Relaxed point defects in Hf4BN3 (Pm-3m)

Each is one defect in a periodic cell, named by the atoms that it adds and removes. Nearby atoms may have rearranged, and its site needn't be the most stable one. Unless it was free, the lattice is the bulk crystal's, which may come from another functional.

Sn in place of one B atom (B8Hf36N27Sn), relaxed in r2SCAN:
72
Lattice="0 -4.592 -9.184 -9.184 0 4.592 -4.592 9.184 0" pbc="T T T"
N -2.291 -0.01 -9.176
Hf -4.613 -2.295 -6.916
B -2.37 -2.31 -6.892
N -4.6 -0.005 -6.885
Hf -2.322 -0.023 -6.886
B -6.886 2.299 -6.886
Hf -4.6 2.276 -6.887
N -9.184 4.588 -6.885
Hf -6.905 4.581 -6.89
N -4.616 4.567 -6.88
Hf -6.889 -2.287 -4.813
N -9.208 -2.301 -4.618
N -4.575 -2.294 -4.613
Hf -2.292 -2.294 -4.591
Hf -9.169 -0.018 -4.57
N -6.891 0.029 -4.618
Hf -4.609 -0.019 -4.578
N -2.29 -0.002 -4.585
Hf -11.476 2.269 -4.566
N -9.175 2.301 -4.587
Hf -6.881 2.319 -4.603
N -4.589 2.296 -4.591
Hf -2.296 2.277 -4.578
Hf -13.751 4.605 -4.572
N -11.476 4.572 -4.604
Hf -9.203 4.616 -4.568
N -6.888 4.598 -4.596
Hf -4.569 4.615 -4.601
N -4.602 6.891 -4.569
Hf -9.403 -2.298 -2.302
Sn -6.885 -2.294 -2.295
N -9.203 0.015 -2.294
N -4.562 0.028 -2.302
Hf -2.271 0.015 -2.292
Hf -6.878 0.224 -2.299
B -11.482 2.221 -2.279
Hf -9.181 2.298 -2.295
Hf -4.578 2.321 -2.294
B -2.291 2.297 -2.296
B -6.879 2.375 -2.31
Hf -11.485 4.372 -2.291
N -9.159 4.581 -2.295
Hf -6.855 4.619 -2.295
N -4.576 4.6 -2.295
Hf -8.958 6.893 -2.288
B -6.807 6.906 -2.289
Hf -4.564 6.891 -2.266
Hf -9.157 -0.021 -0.02
N -6.884 0.025 0.014
Hf -4.611 -0.01 -0.02
N -2.294 0.001 0.001
N -9.186 2.296 -0.003
Hf -6.885 2.328 -0.024
N -4.595 2.296 -0.011
Hf -2.315 2.298 -0.01
N -11.469 4.566 0.028
Hf -9.191 4.615 -0.02
N -6.886 4.606 -0.005
Hf -4.589 4.595 0
N -9.155 6.897 0.028
Hf -6.861 6.89 0.012
N -4.582 6.89 0.014
Hf -11.474 6.882 0.224
B -6.9 2.303 2.22
N -9.177 0.008 2.293
Hf -6.885 0.002 2.298
Hf -9.193 2.302 2.276
Hf -11.477 4.583 2.32
N -9.181 4.594 2.297
Hf -6.884 4.605 2.274
Hf -9.168 6.887 2.319
B -11.461 6.885 2.375
